Relaxed structures: Im-3m W(110) on F-43m AlSb(110)

4 cells of W(110) on 1 of AlSb(110), with [1-10] along [1-10]; the film is strained by −2.4% and −2.4% in the plane and +2.0% along its normal. The learned potential PET-MAD placed the film on the substrate, for up to three pairs of terminations. DFT then relaxed up to 6 Å on each side of the interface, with the rest of the substrate held and the rest of the film rigid, and the same atoms of each slab alone.

The interface (Al11Sb11W24), relaxed in r2SCAN+rVV10:
46
Lattice="4.3594 0 0 0 6.1652 0 0 0 50.4" pbc="T T F"
Sb 2.175 1.735 7.409
Al 4.353 0.486 8.219
Al 2.182 3.056 9.737
Sb 0.002 4.606 9.875
Al 4.359 0.02 12.035
Sb 2.181 1.57 11.989
Al 2.18 3.083 14.192
Sb 0 4.624 14.192
Al 0 0 16.372
Sb 2.18 1.541 16.372
Al 2.18 3.083 18.551
Sb 0 4.624 18.551
Al 0 0 20.731
Sb 2.18 1.541 20.731
Al 2.18 3.083 22.911
Sb 0 4.624 22.911
Sb 2.174 1.527 25.071
Al 4.353 6.163 25.084
Al 2.169 3.115 27.192
Sb 4.349 4.638 27.271
Sb 2.164 1.643 29.451
Al 4.344 5.848 29.639
W 4.34 1.508 31.697
W 2.16 6.018 31.694
W 2.16 3.024 31.79
W 4.34 4.509 31.828
W 2.16 1.452 33.995
W 4.34 2.986 34.026
W 2.16 4.548 34.05
W 4.34 6.088 33.99
W 4.339 1.456 36.293
W 2.16 2.992 36.292
W 4.339 4.541 36.304
W 2.16 6.081 36.284
W 2.16 1.456 38.564
W 4.339 2.997 38.564
W 2.16 4.538 38.564
W 4.339 6.079 38.564
W 4.339 1.454 40.831
W 2.159 2.995 40.831
W 4.339 4.537 40.831
W 2.159 6.078 40.831
W 2.157 1.452 43.031
W 4.337 2.994 43.031
W 2.157 4.535 43.031
W 4.337 6.076 43.031

The strained slab of Im-3m W(110) alone (W24), relaxed in r2SCAN+rVV10:
24
Lattice="4.3594 0 0 0 6.1652 0 0 0 25.6" pbc="T T F"
W 4.335 1.451 7.169
W 2.155 2.993 7.169
W 4.335 4.534 7.169
W 2.155 6.075 7.169
W 2.155 1.453 9.392
W 4.335 2.994 9.391
W 2.155 4.536 9.391
W 4.335 6.077 9.392
W 4.335 1.453 11.672
W 2.155 2.995 11.672
W 4.335 4.536 11.672
W 2.155 6.077 11.672
W 2.156 1.454 13.94
W 4.335 2.995 13.94
W 2.156 4.537 13.94
W 4.335 6.078 13.94
W 4.335 1.452 16.207
W 2.155 2.994 16.207
W 4.335 4.535 16.207
W 2.155 6.076 16.207
W 2.153 1.451 18.407
W 4.333 2.992 18.407
W 2.153 4.534 18.407
W 4.333 6.075 18.407
